Relaxed crystal structures

ZrTaPt2Zn2 (Pmmn), relaxed in r2SCAN:
{"group": "Pmmn", "origin": 2, "cell": {"a": 4.286, "b": 5.297, "c": 8.822}, "sites": [["Ta", "2a", 0.25, 0.25, 0.0508], ["Zr", "2b", 0.25, 0.75, 0.4476], ["Pt", "2a", 0.25, 0.25, 0.354], ["Pt", "2b", 0.25, 0.75, 0.1181], ["Zn", "4e", 0.25, 0.0013, 0.7576]]}
